Relaxed structures from a DFT study of interstitial O in ZnO (P63mc)

They can include metastable forms and reference structures, such as a clean host or a free molecule. Learned potentials proposed many of the starting structures, and made any amorphous part.

A periodic cell (O151Zn150, charge +1, net moment 1 μB), relaxed in HSE06:
301
Lattice="16.2469 0 0 -8.1234 14.0702 0 0 0 15.663" pbc="T T T"
Zn 12.948 1.873 0
Zn -1.66 4.747 0.004
Zn 1.627 4.72 0.008
Zn 4.933 4.773 0.004
Zn 6.507 7.503 -0.001
Zn 8.086 10.234 0
Zn -3.261 13.134 0.001
Zn 6.483 13.117 0.009
Zn 3.569 2.123 0.122
Zn -6.533 12.738 0.097
Zn -0.304 2.063 0.175
O 3.274 1.905 2.029
O 6.497 1.878 1.98
O 9.746 1.878 1.979
O 12.994 1.874 1.983
O -1.628 4.697 1.988
O 1.622 4.693 1.992
O 4.878 4.699 1.987
O 8.126 4.69 1.979
O 11.374 4.689 1.98
O -3.254 7.508 1.98
O -0.005 7.509 1.979
O 3.25 7.507 1.978
O 6.503 7.507 1.982
O 9.749 7.503 1.978
O -4.88 10.324 1.981
O -1.632 10.323 1.975
O 1.621 10.322 1.979
O 4.873 10.319 1.976
O 8.123 10.322 1.983
O -6.509 13.131 1.985
O -3.262 13.141 1.984
O -0.006 13.136 1.977
O 3.245 13.134 1.979
O 6.497 13.136 1.991
O -0.044 1.902 2.082
Zn 4.898 0.93 2.648
Zn 8.127 0.938 2.61
Zn 11.363 0.936 2.612
Zn 1.621 0.956 2.6
Zn 6.505 3.757 2.611
Zn 9.749 3.753 2.609
Zn 12.994 3.753 2.614
Zn -1.629 6.58 2.614
Zn 1.622 6.583 2.607
Zn 4.875 6.582 2.614
Zn 8.126 6.565 2.608
Zn 11.372 6.564 2.608
Zn -3.248 9.381 2.609
Zn -0.004 9.387 2.604
Zn 3.245 9.385 2.604
Zn 6.491 9.38 2.611
Zn 9.746 9.373 2.608
Zn -4.863 12.189 2.635
Zn -1.626 12.195 2.602
Zn 1.618 12.196 2.605
Zn 4.861 12.19 2.607
Zn 8.098 12.185 2.644
Zn 14.581 0.92 2.671
Zn -0.005 3.802 2.671
Zn 3.252 3.799 2.659
O 1.626 0.941 4.587
O 4.874 0.941 4.618
O 8.122 0.939 4.591
O 11.371 0.939 4.594
O 14.615 0.936 4.637
O -0.001 3.762 4.638
O 3.249 3.76 4.626
O 6.5 3.754 4.592
O 9.749 3.751 4.592
O 12.997 3.752 4.596
O -1.626 6.569 4.595
O 1.623 6.573 4.59
O 4.873 6.571 4.594
O 8.123 6.566 4.591
O 11.373 6.565 4.591
O -3.251 9.382 4.589
O -0.003 9.383 4.588
O 3.247 9.383 4.587
O 6.496 9.382 4.591
O 9.747 9.378 4.588
O -4.88 12.197 4.606
O -1.627 12.196 4.585
O 1.621 12.197 4.589
O 4.869 12.194 4.589
O 8.123 12.196 4.613
Zn 0.002 1.877 5.234
Zn 3.245 1.878 5.235
Zn 6.508 1.883 5.225
Zn 9.746 1.877 5.22
Zn 12.983 1.883 5.236
Zn -1.639 4.7 5.235
Zn 1.625 4.71 5.241
Zn 4.887 4.7 5.227
Zn 8.127 4.692 5.218
Zn 11.37 4.691 5.22
Zn -3.252 7.506 5.219
Zn -0.002 7.51 5.219
Zn 3.248 7.511 5.218
Zn 6.501 7.505 5.217
Zn 9.749 7.501 5.217
Zn -4.876 10.31 5.216
Zn -1.625 10.32 5.215
Zn 1.622 10.321 5.213
Zn 4.869 10.317 5.217
Zn 8.123 10.308 5.218
Zn -6.501 13.141 5.235
Zn -3.243 13.128 5.223
Zn -0.002 13.133 5.216
Zn 3.244 13.132 5.218
Zn 6.485 13.123 5.234
O 0.005 1.873 7.226
O 3.246 1.875 7.225
O 6.505 1.88 7.206
O 9.749 1.876 7.204
O 12.992 1.879 7.216
O -1.631 4.692 7.215
O 1.624 4.7 7.218
O 4.882 4.694 7.207
O 8.127 4.689 7.202
O 11.373 4.689 7.204
O -3.25 7.502 7.202
O -0.001 7.506 7.203
O 3.249 7.506 7.201
O 6.501 7.503 7.2
O 9.749 7.5 7.2
O -4.874 10.308 7.197
O -1.626 10.319 7.199
O 1.623 10.319 7.198
O 4.872 10.318 7.2
O 8.124 10.307 7.198
O -6.499 13.135 7.224
O -3.243 13.13 7.201
O -0.001 13.133 7.2
O 3.247 13.133 7.202
O 6.489 13.128 7.21
Zn 4.887 0.934 7.814
Zn 8.128 0.936 7.829
Zn 11.368 0.935 7.832
Zn 14.613 0.934 7.821
Zn -0.003 3.762 7.822
Zn 3.254 3.767 7.817
Zn 6.506 3.755 7.831
Zn 9.749 3.752 7.828
Zn 12.993 3.754 7.839
Zn -1.625 6.571 7.831
Zn 1.624 6.579 7.834
Zn 4.874 6.573 7.825
Zn 8.125 6.565 7.824
Zn 11.373 6.564 7.826
Zn -3.246 9.376 7.824
Zn -0.001 9.383 7.824
Zn 3.246 9.383 7.824
Zn 6.494 9.377 7.823
Zn 9.749 9.372 7.825
Zn -4.861 12.181 7.805
Zn -1.619 12.191 7.829
Zn 1.622 12.193 7.824
Zn 4.863 12.189 7.832
Zn 8.11 12.18 7.806
Zn 1.626 0.939 7.852
O 4.895 0.929 9.802
O 8.129 0.935 9.814
O 11.373 0.935 9.818
O 14.612 0.929 9.81
O 13 3.749 9.824
O 0.001 3.764 9.811
O 3.254 3.776 9.804
O 6.502 3.751 9.816
O 9.751 3.751 9.813
O -1.621 6.566 9.816
O 1.624 6.572 9.818
O 4.873 6.572 9.81
O 8.126 6.562 9.81
O 11.374 6.561 9.812
O -3.242 9.372 9.809
O 0 9.381 9.809
O 3.246 9.382 9.809
O 6.491 9.374 9.807
O 9.749 9.373 9.81
O -4.849 12.17 9.79
O -1.622 12.192 9.814
O 1.623 12.194 9.809
O 4.868 12.191 9.816
O 8.098 12.17 9.79
O 1.632 0.931 9.87
Zn -6.5 13.058 10.338
Zn -0.036 1.896 10.389
Zn 3.301 1.907 10.37
Zn 6.513 1.877 10.438
Zn 9.751 1.877 10.434
Zn 12.991 1.874 10.442
Zn -1.628 4.696 10.441
Zn 1.625 4.701 10.436
Zn 4.887 4.703 10.432
Zn 8.129 4.689 10.436
Zn 11.373 4.688 10.439
Zn -3.249 7.498 10.432
Zn -0.001 7.51 10.436
Zn 3.25 7.51 10.434
Zn 6.502 7.5 10.429
Zn 9.75 7.496 10.434
Zn -4.868 10.298 10.431
Zn -1.623 10.316 10.433
Zn 1.623 10.319 10.432
Zn 4.87 10.314 10.433
Zn 8.117 10.296 10.428
Zn -3.244 13.127 10.433
Zn 0.002 13.13 10.435
Zn 3.244 13.128 10.436
Zn 6.491 13.124 10.433
O -6.504 13.046 12.332
O 0.005 1.873 12.405
O 3.284 1.905 12.381
O 6.503 1.877 12.427
O 9.753 1.875 12.42
O 13.009 1.87 12.433
O -1.617 4.682 12.43
O 1.624 4.689 12.428
O 4.887 4.699 12.418
O 8.129 4.686 12.423
O 11.38 4.683 12.426
O -3.247 7.494 12.418
O 0 7.507 12.422
O 3.247 7.507 12.421
O 6.504 7.498 12.413
O 9.752 7.493 12.421
O -4.871 10.297 12.418
O -1.627 10.322 12.42
O 1.622 10.32 12.418
O 4.871 10.319 12.42
O 8.12 10.293 12.414
O -3.263 13.137 12.426
O -0.005 13.131 12.422
O 3.248 13.129 12.423
O 6.503 13.132 12.425
Zn 1.661 0.892 12.575
Zn 4.882 0.94 13.041
Zn 8.132 0.935 13.036
Zn 11.373 0.933 13.038
Zn 14.63 0.931 13.046
Zn 9.753 3.749 13.044
Zn 13.002 3.749 13.048
Zn 0.007 3.751 13.05
Zn 3.26 3.778 13.035
Zn 6.505 3.755 13.044
Zn -1.62 6.566 13.037
Zn 1.624 6.574 13.046
Zn 4.875 6.577 13.035
Zn 8.124 6.562 13.042
Zn 11.377 6.559 13.043
Zn -3.24 9.367 13.035
Zn -0.001 9.384 13.042
Zn 3.244 9.384 13.042
Zn 6.488 9.369 13.034
Zn 9.748 9.365 13.04
Zn -4.87 12.168 13.028
Zn -1.628 12.195 13.044
Zn 1.621 12.193 13.043
Zn 4.869 12.191 13.044
Zn 8.109 12.164 13.024
O 1.716 0.406 14.633
O 8.138 0.931 15.025
O 11.362 0.928 15.026
O 14.61 0.935 15.046
O 4.894 0.953 15.038
O 9.753 3.747 15.032
O 13.003 3.746 15.041
O -0.022 3.801 15.045
O 6.504 3.755 15.037
O 3.296 3.864 15.024
O -1.624 6.588 15.025
O 1.62 6.582 15.033
O 4.878 6.609 15.021
O 8.124 6.562 15.031
O 11.378 6.559 15.032
O -3.231 9.364 15.022
O -0.003 9.392 15.028
O 3.239 9.39 15.028
O 6.468 9.362 15.02
O 9.746 9.367 15.034
O -4.855 12.133 15.027
O 8.061 12.109 15.019
O -1.641 12.205 15.032
O 1.616 12.195 15.029
O 4.866 12.197 15.032
O 1.638 1.479 15.375
Zn 6.556 1.881 15.66
Zn 9.751 1.875 15.658
Zn 8.138 4.69 15.658
Zn 11.371 4.687 15.659
Zn -3.251 7.5 15.66
Zn -0.001 7.522 15.657
Zn 3.244 7.521 15.654
Zn 9.752 7.485 15.656
Zn -4.848 10.247 15.661
Zn -1.623 10.326 15.653
Zn 1.619 10.323 15.657
Zn 4.861 10.319 15.653
Zn -0.005 13.127 15.655
Zn 3.237 13.125 15.657

A periodic cell (O151Zn150), relaxed in HSE06:
301
Lattice="16.2469 0 0 -8.1234 14.0702 0 0 0 15.663" pbc="T T T"
Zn 6.529 1.875 0
Zn 12.966 1.875 0
Zn -1.665 4.743 0.006
Zn 4.914 4.743 0.006
Zn 8.129 4.683 -0.001
Zn 11.366 4.683 -0.001
Zn -3.254 7.495 0.001
Zn 6.502 7.495 0.001
Zn -4.851 10.237 0.003
Zn 8.099 10.237 0.003
Zn -6.499 12.834 0.036
Zn -0.208 2.037 0.113
Zn 3.456 2.037 0.113
O 6.514 1.878 1.985
O 9.748 1.876 1.982
O 12.981 1.878 1.985
O -1.639 4.71 1.991
O 1.624 4.697 1.987
O 4.888 4.71 1.991
O 8.126 4.688 1.985
O 11.37 4.688 1.985
O -3.256 7.506 1.986
O -0.003 7.51 1.981
O 3.252 7.51 1.981
O 6.505 7.506 1.986
O 9.748 7.496 1.983
O -4.875 10.309 1.988
O -1.627 10.319 1.978
O 1.624 10.321 1.982
O 4.875 10.319 1.978
O 8.123 10.309 1.988
O -6.499 13.112 1.97
O -3.25 13.136 1.982
O 0.001 13.132 1.981
O 3.248 13.132 1.981
O 6.499 13.136 1.982
O -0.071 1.924 2.084
O 3.32 1.924 2.084
Zn 1.624 0.969 2.496
Zn 4.91 0.927 2.647
Zn 8.132 0.935 2.613
Zn 11.364 0.935 2.613
Zn 14.586 0.927 2.647
Zn 9.748 3.749 2.611
Zn 6.501 3.752 2.612
Zn 12.994 3.752 2.612
Zn -1.628 6.583 2.616
Zn 1.624 6.579 2.603
Zn 4.877 6.583 2.616
Zn 8.124 6.562 2.611
Zn 11.372 6.562 2.612
Zn -3.245 9.38 2.612
Zn 0 9.386 2.605
Zn 3.249 9.386 2.605
Zn 6.493 9.38 2.612
Zn 9.748 9.37 2.608
Zn -4.866 12.189 2.613
Zn -1.624 12.193 2.6
Zn 1.624 12.195 2.608
Zn 4.872 12.193 2.6
Zn 8.114 12.189 2.613
Zn -0.009 3.803 2.653
Zn 3.258 3.803 2.653
O 1.624 0.941 4.536
O 4.888 0.934 4.624
O 8.126 0.937 4.597
O 11.369 0.937 4.597
O 14.608 0.934 4.624
O 9.748 3.75 4.597
O -0.002 3.773 4.629
O 3.251 3.773 4.629
O 6.501 3.753 4.597
O 12.994 3.753 4.597
O -1.627 6.573 4.599
O 1.624 6.578 4.589
O 4.875 6.573 4.599
O 8.123 6.565 4.596
O 11.373 6.565 4.596
O -3.247 9.38 4.594
O 0 9.384 4.591
O 3.248 9.384 4.591
O 6.496 9.38 4.594
O 9.748 9.374 4.591
O -4.873 12.193 4.593
O -1.621 12.192 4.586
O 1.624 12.196 4.593
O 4.869 12.192 4.586
O 8.122 12.193 4.593
Zn 0.01 1.874 5.188
Zn 3.239 1.874 5.188
Zn 6.508 1.881 5.229
Zn 9.748 1.875 5.225
Zn 12.987 1.881 5.229
Zn -1.638 4.699 5.23
Zn 1.624 4.71 5.234
Zn 4.886 4.699 5.23
Zn 8.126 4.69 5.222
Zn 11.37 4.69 5.222
Zn -3.253 7.507 5.222
Zn 0 7.51 5.219
Zn 3.249 7.51 5.219
Zn 6.502 7.507 5.222
Zn 9.748 7.5 5.22
Zn -4.876 10.314 5.21
Zn -1.623 10.319 5.218
Zn 1.624 10.32 5.217
Zn 4.872 10.319 5.218
Zn 8.125 10.314 5.21
Zn -3.244 13.124 5.217
Zn 0 13.131 5.219
Zn 3.249 13.131 5.219
Zn 6.492 13.124 5.217
Zn -6.499 13.153 5.191
O 0.001 1.876 7.188
O 3.247 1.876 7.188
O 6.505 1.879 7.211
O 9.748 1.874 7.209
O 12.99 1.879 7.211
O -1.634 4.695 7.211
O 1.624 4.701 7.213
O 4.883 4.695 7.211
O 8.125 4.689 7.207
O 11.37 4.689 7.207
O -3.251 7.503 7.205
O 0 7.508 7.204
O 3.249 7.508 7.204
O 6.5 7.503 7.205
O 9.748 7.499 7.204
O -4.875 10.308 7.192
O -1.624 10.319 7.202
O 1.624 10.319 7.202
O 4.873 10.319 7.202
O 8.123 10.308 7.192
O -6.499 13.133 7.185
O -3.242 13.128 7.198
O 0 13.132 7.205
O 3.248 13.132 7.205
O 6.491 13.128 7.198
Zn 1.624 0.94 7.81
Zn 4.874 0.937 7.807
Zn 8.124 0.935 7.835
Zn 11.371 0.935 7.835
Zn 14.621 0.937 7.807
Zn -0.003 3.754 7.808
Zn 3.251 3.754 7.808
Zn 6.502 3.752 7.836
Zn 9.748 3.75 7.832
Zn 12.993 3.752 7.836
Zn -1.624 6.571 7.83
Zn 1.624 6.575 7.835
Zn 4.873 6.571 7.83
Zn 8.123 6.564 7.83
Zn 11.372 6.564 7.83
Zn -3.249 9.38 7.825
Zn 0 9.383 7.829
Zn 3.249 9.383 7.829
Zn 6.497 9.38 7.825
Zn 9.748 9.375 7.823
Zn -4.87 12.187 7.794
Zn -1.622 12.193 7.832
Zn 1.624 12.194 7.828
Zn 4.871 12.193 7.832
Zn 8.118 12.187 7.794
O 1.624 0.933 9.807
O 4.881 0.931 9.795
O 8.123 0.936 9.819
O 11.372 0.936 9.819
O 14.614 0.931 9.795
O 6.499 3.748 9.82
O 9.748 3.749 9.817
O 12.997 3.748 9.82
O -0.001 3.764 9.795
O 3.249 3.764 9.795
O -1.623 6.569 9.814
O 1.624 6.572 9.818
O 4.872 6.569 9.814
O 8.123 6.561 9.814
O 11.372 6.561 9.814
O -3.245 9.375 9.809
O 0 9.382 9.813
O 3.248 9.382 9.813
O 6.493 9.375 9.809
O 9.748 9.374 9.807
O -4.853 12.174 9.775
O -1.623 12.193 9.816
O 1.624 12.194 9.814
O 4.872 12.193 9.816
O 8.102 12.174 9.775
Zn -6.499 13.087 10.345
Zn -0.019 1.888 10.387
Zn 3.267 1.888 10.387
Zn 6.496 1.871 10.441
Zn 9.748 1.874 10.44
Zn 12.999 1.871 10.441
Zn -1.626 4.693 10.434
Zn 1.624 4.692 10.431
Zn 4.874 4.693 10.434
Zn 8.123 4.687 10.442
Zn 11.372 4.687 10.442
Zn -3.251 7.501 10.434
Zn -0.001 7.507 10.44
Zn 3.249 7.507 10.44
Zn 6.499 7.501 10.434
Zn 9.748 7.5 10.437
Zn -4.872 10.309 10.43
Zn -1.626 10.317 10.437
Zn 1.624 10.319 10.438
Zn 4.874 10.317 10.437
Zn 8.121 10.309 10.43
Zn -3.253 13.129 10.431
Zn 0 13.129 10.44
Zn 3.249 13.129 10.44
Zn 6.502 13.129 10.431
O -6.499 13.039 12.31
O -0.014 1.897 12.377
O 3.263 1.897 12.377
O 6.49 1.87 12.428
O 9.748 1.871 12.425
O 13.005 1.87 12.428
O -1.63 4.693 12.417
O 1.624 4.692 12.42
O 4.878 4.693 12.417
O 8.123 4.682 12.427
O 11.373 4.682 12.427
O -3.252 7.496 12.418
O 0.001 7.508 12.425
O 3.248 7.508 12.425
O 6.5 7.496 12.418
O 9.748 7.491 12.423
O -4.872 10.295 12.412
O -1.626 10.32 12.423
O 1.624 10.32 12.423
O 4.874 10.32 12.423
O 8.12 10.295 12.412
O -3.26 13.135 12.421
O -0.003 13.129 12.425
O 3.252 13.129 12.425
O 6.509 13.135 12.421
Zn 1.624 0.897 12.756
Zn 8.12 0.935 13.043
Zn 11.375 0.935 13.043
Zn 6.494 3.748 13.047
Zn 9.748 3.746 13.048
Zn 13.001 3.748 13.047
Zn -0.002 3.759 13.045
Zn 3.25 3.759 13.045
Zn -1.624 6.567 13.041
Zn 4.873 6.567 13.041
Zn 8.121 6.559 13.046
Zn 11.374 6.559 13.046
Zn -3.246 9.371 13.04
Zn 0 9.384 13.048
Zn 3.249 9.384 13.048
Zn 6.494 9.371 13.04
Zn 9.748 9.369 13.042
Zn -4.881 12.177 13.037
Zn -1.633 12.197 13.047
Zn 1.624 12.195 13.048
Zn 4.882 12.197 13.047
Zn 8.129 12.177 13.037
Zn 4.854 0.939 13.05
Zn 14.641 0.939 13.05
Zn 1.624 6.568 13.05
O 1.625 0.364 14.617
O 4.888 0.947 15.043
O 8.131 0.932 15.029
O 11.364 0.932 15.029
O 14.608 0.947 15.043
O 9.748 3.745 15.035
O -0.045 3.839 15.026
O 3.293 3.839 15.026
O 6.504 3.751 15.038
O 12.992 3.751 15.038
O -1.628 6.593 15.026
O 1.624 6.578 15.036
O 4.877 6.593 15.026
O 8.121 6.554 15.034
O 11.375 6.554 15.034
O 9.748 9.349 15.033
O -3.224 9.353 15.025
O 0.003 9.389 15.033
O 3.246 9.389 15.033
O 6.473 9.353 15.025
O -4.817 12.087 15.022
O 8.065 12.087 15.022
O -1.628 12.2 15.034
O 1.624 12.196 15.034
O 4.876 12.2 15.034
O 1.624 1.434 15.57
Zn 9.748 1.871 15.66
Zn 1.624 4.694 15.657
Zn 0.001 7.514 15.656
Zn 3.247 7.514 15.656
Zn 9.748 7.477 15.66
Zn -1.623 10.323 15.652
Zn 1.624 10.323 15.658
Zn 4.872 10.323 15.652
Zn -3.266 13.128 15.655
Zn -0.001 13.128 15.657
Zn 3.25 13.128 15.657
Zn 6.514 13.128 15.655

A periodic cell (O151Zn150, charge +1, net moment 1 μB), relaxed in DD-r2SCAN (23.1% exact exchange):
301
Lattice="16.1289 0 0 -8.0644 13.968 0 0 0 15.5288" pbc="T T T"
Zn 12.855 1.857 -0.001
Zn -1.647 4.713 0.005
Zn 1.614 4.686 0.007
Zn 4.898 4.741 0.005
Zn 6.46 7.449 -0.001
Zn -4.812 10.172 -0.001
Zn 8.028 10.16 0.001
Zn -3.239 13.039 0.001
Zn 6.436 13.021 0.009
Zn 3.542 2.108 0.12
Zn -6.486 12.65 0.096
Zn -0.3 2.046 0.173
O 3.249 1.892 2.014
O 6.447 1.865 1.965
O 9.675 1.864 1.964
O 12.901 1.86 1.968
O -1.615 4.663 1.973
O 1.61 4.658 1.978
O 4.842 4.665 1.972
O 8.066 4.656 1.964
O 11.292 4.655 1.965
O 9.678 7.449 1.962
O -3.231 7.454 1.965
O -0.005 7.455 1.964
O 3.226 7.453 1.962
O 6.457 7.453 1.967
O -1.621 10.249 1.96
O 1.608 10.247 1.964
O 4.838 10.245 1.961
O -4.845 10.252 1.966
O 8.065 10.25 1.968
O -6.462 13.041 1.971
O -3.24 13.047 1.97
O -0.007 13.041 1.962
O 3.221 13.04 1.964
O 6.45 13.041 1.977
O -0.043 1.888 2.069
Zn 4.86 0.924 2.627
Zn 8.067 0.932 2.587
Zn 11.281 0.93 2.589
Zn 1.61 0.952 2.582
Zn 6.457 3.729 2.589
Zn 9.678 3.726 2.586
Zn 12.9 3.726 2.591
Zn 3.228 3.771 2.638
Zn -1.618 6.532 2.592
Zn 1.61 6.536 2.584
Zn 4.84 6.535 2.591
Zn 8.067 6.517 2.586
Zn 11.289 6.516 2.586
Zn -3.226 9.314 2.586
Zn -0.006 9.319 2.581
Zn 3.221 9.317 2.58
Zn 6.445 9.313 2.588
Zn 9.675 9.306 2.585
Zn -4.83 12.103 2.615
Zn -1.616 12.108 2.579
Zn 1.606 12.109 2.582
Zn 4.826 12.102 2.583
Zn 8.04 12.099 2.624
Zn 14.476 0.914 2.651
Zn -0.005 3.774 2.65
O 3.223 9.315 4.549
O -1.616 12.108 4.547
O 1.614 0.935 4.554
O 4.837 0.935 4.583
O 8.062 0.933 4.553
O 11.289 0.933 4.556
O 14.509 0.93 4.603
O -0.001 3.735 4.603
O 3.225 3.733 4.592
O 6.453 3.727 4.555
O 9.678 3.724 4.554
O 12.902 3.725 4.558
O -1.615 6.521 4.558
O 1.611 6.525 4.552
O 4.837 6.523 4.557
O 8.064 6.519 4.553
O 11.29 6.518 4.553
O -3.228 9.315 4.552
O -0.004 9.315 4.55
O 6.449 9.315 4.553
O 9.676 9.31 4.55
O -4.846 12.11 4.571
O 1.609 12.109 4.551
O 4.834 12.106 4.551
O 8.064 12.109 4.578
Zn 0.002 1.863 5.194
Zn 3.221 1.865 5.195
Zn 6.46 1.87 5.181
Zn 9.675 1.863 5.175
Zn 12.888 1.87 5.192
Zn -1.628 4.666 5.191
Zn 1.613 4.677 5.197
Zn 4.851 4.666 5.183
Zn 8.068 4.658 5.174
Zn 11.287 4.657 5.175
Zn 9.678 7.446 5.172
Zn -3.229 7.452 5.174
Zn -0.003 7.456 5.173
Zn 3.224 7.457 5.173
Zn 6.454 7.452 5.172
Zn -4.842 10.236 5.171
Zn -1.614 10.246 5.17
Zn 1.61 10.246 5.167
Zn 4.833 10.243 5.172
Zn 8.064 10.233 5.174
Zn -6.454 13.048 5.195
Zn -3.22 13.033 5.179
Zn -0.003 13.038 5.171
Zn 3.22 13.037 5.173
Zn 6.437 13.027 5.19
O 6.458 1.867 7.147
O 9.678 1.862 7.144
O 4.847 4.661 7.149
O 8.067 4.655 7.142
O 11.291 4.655 7.144
O -3.227 7.448 7.142
O 6.453 7.448 7.14
O 9.678 7.445 7.14
O -0.002 7.452 7.142
O 3.225 7.452 7.141
O -4.84 10.233 7.137
O -1.615 10.245 7.139
O 1.611 10.245 7.137
O 4.836 10.243 7.14
O 8.065 10.232 7.139
O -3.22 13.035 7.142
O -0.002 13.038 7.14
O 3.223 13.038 7.142
O 0.006 1.859 7.172
O 3.222 1.862 7.171
O 12.897 1.866 7.157
O -1.62 4.659 7.156
O 1.612 4.667 7.16
O -6.452 13.042 7.17
O 6.441 13.033 7.152
Zn 4.852 0.927 7.749
Zn -4.825 12.092 7.739
Zn 8.05 12.091 7.74
Zn 1.614 0.933 7.795
Zn 8.068 0.93 7.762
Zn 11.285 0.928 7.766
Zn 14.506 0.928 7.755
Zn -0.003 3.736 7.757
Zn 3.23 3.741 7.751
Zn 6.458 3.728 7.765
Zn 9.678 3.725 7.76
Zn 12.898 3.728 7.774
Zn -1.613 6.524 7.764
Zn 1.611 6.532 7.768
Zn 4.838 6.526 7.758
Zn 8.065 6.517 7.757
Zn 11.29 6.516 7.759
Zn -3.223 9.309 7.757
Zn -0.001 9.315 7.756
Zn 3.222 9.315 7.756
Zn 6.446 9.309 7.756
Zn 9.677 9.304 7.759
Zn -1.607 12.102 7.763
Zn 1.61 12.105 7.756
Zn 4.827 12.101 7.765
O 4.86 0.922 9.722
O 8.07 0.929 9.732
O 11.29 0.928 9.736
O 14.505 0.923 9.73
O 0.001 3.737 9.731
O 6.455 3.724 9.735
O 9.68 3.724 9.731
O 12.906 3.721 9.743
O 3.23 3.75 9.723
O -1.61 6.518 9.734
O 1.612 6.525 9.736
O 4.837 6.526 9.727
O 8.066 6.515 9.728
O 11.291 6.513 9.73
O -3.219 9.304 9.727
O -0.001 9.314 9.726
O 3.222 9.314 9.726
O 6.443 9.306 9.725
O 9.678 9.305 9.728
O -4.812 12.081 9.708
O -1.61 12.104 9.732
O 1.61 12.105 9.726
O 4.831 12.102 9.734
O 8.037 12.081 9.708
O 1.62 0.925 9.798
Zn -6.453 12.961 10.249
Zn -0.039 1.884 10.304
Zn 3.28 1.896 10.284
Zn 6.466 1.864 10.35
Zn 9.68 1.863 10.345
Zn 1.613 4.668 10.348
Zn 4.851 4.67 10.343
Zn 8.069 4.656 10.348
Zn -3.226 7.444 10.342
Zn 6.454 7.446 10.339
Zn 9.679 7.442 10.345
Zn -0.001 7.456 10.347
Zn 3.226 7.456 10.345
Zn -4.832 10.222 10.343
Zn -1.611 10.241 10.344
Zn 1.61 10.244 10.342
Zn 4.834 10.239 10.344
Zn 8.058 10.221 10.34
Zn -3.22 13.031 10.345
Zn 0.002 13.034 10.345
Zn 3.219 13.033 10.347
Zn 6.442 13.028 10.344
Zn 12.895 1.86 10.354
Zn -1.616 4.663 10.353
Zn 11.29 4.654 10.35
O -6.458 12.948 12.229
O 0.005 1.86 12.305
O 3.261 1.894 12.28
O 6.456 1.863 12.324
O 9.682 1.861 12.316
O 12.914 1.856 12.329
O -1.606 4.648 12.326
O 11.297 4.648 12.322
O 1.611 4.656 12.324
O 4.851 4.666 12.314
O 8.07 4.652 12.319
O -3.224 7.439 12.313
O 6.457 7.443 12.308
O 9.681 7.438 12.317
O 0 7.454 12.318
O 3.223 7.453 12.316
O -4.836 10.221 12.314
O -1.616 10.248 12.316
O 1.609 10.246 12.313
O 4.835 10.244 12.315
O 8.061 10.217 12.311
O -3.24 13.042 12.323
O -0.006 13.035 12.317
O 3.223 13.034 12.318
O 6.455 13.036 12.321
Zn 1.649 0.885 12.463
Zn 4.847 0.933 12.93
Zn 8.073 0.928 12.925
Zn 11.291 0.926 12.926
Zn 14.523 0.923 12.935
Zn 0.007 3.724 12.94
Zn 6.457 3.728 12.933
Zn 9.682 3.722 12.932
Zn 12.907 3.721 12.937
Zn 3.236 3.752 12.925
Zn -1.609 6.518 12.925
Zn 1.611 6.527 12.934
Zn 4.839 6.53 12.923
Zn 8.065 6.514 12.93
Zn 11.294 6.511 12.931
Zn -3.217 9.298 12.923
Zn -0.001 9.317 12.93
Zn 3.219 9.316 12.93
Zn 6.44 9.301 12.922
Zn 9.676 9.297 12.929
Zn -4.835 12.079 12.918
Zn -1.618 12.107 12.932
Zn 1.608 12.104 12.931
Zn 4.833 12.103 12.932
Zn 8.05 12.075 12.914
O 1.716 0.402 14.504
O 4.858 0.945 14.912
O 8.079 0.923 14.897
O 11.279 0.921 14.898
O 14.504 0.925 14.918
O 6.455 3.727 14.911
O 9.682 3.72 14.905
O 12.911 3.718 14.914
O -0.021 3.774 14.919
O 3.272 3.84 14.898
O -1.613 6.542 14.897
O 1.607 6.535 14.907
O 8.064 6.514 14.904
O 11.295 6.511 14.905
O 4.842 6.563 14.894
O -3.207 9.296 14.895
O -0.004 9.324 14.901
O 3.214 9.323 14.9
O 6.421 9.294 14.893
O 9.675 9.3 14.908
O -4.82 12.044 14.901
O 8.001 12.023 14.892
O -1.63 12.117 14.905
O 1.603 12.107 14.902
O 4.83 12.109 14.905
O 1.625 1.478 15.235
Zn 6.508 1.866 15.526
Zn 9.68 1.861 15.524
Zn 8.078 4.655 15.523
Zn 11.29 4.652 15.524
Zn -3.228 7.445 15.525
Zn 9.681 7.431 15.521
Zn -0.002 7.469 15.522
Zn 3.22 7.467 15.52
Zn 1.606 10.249 15.523
Zn 4.824 10.244 15.518
Zn -1.612 10.252 15.518
Zn -0.006 13.031 15.52
Zn 3.213 13.029 15.522
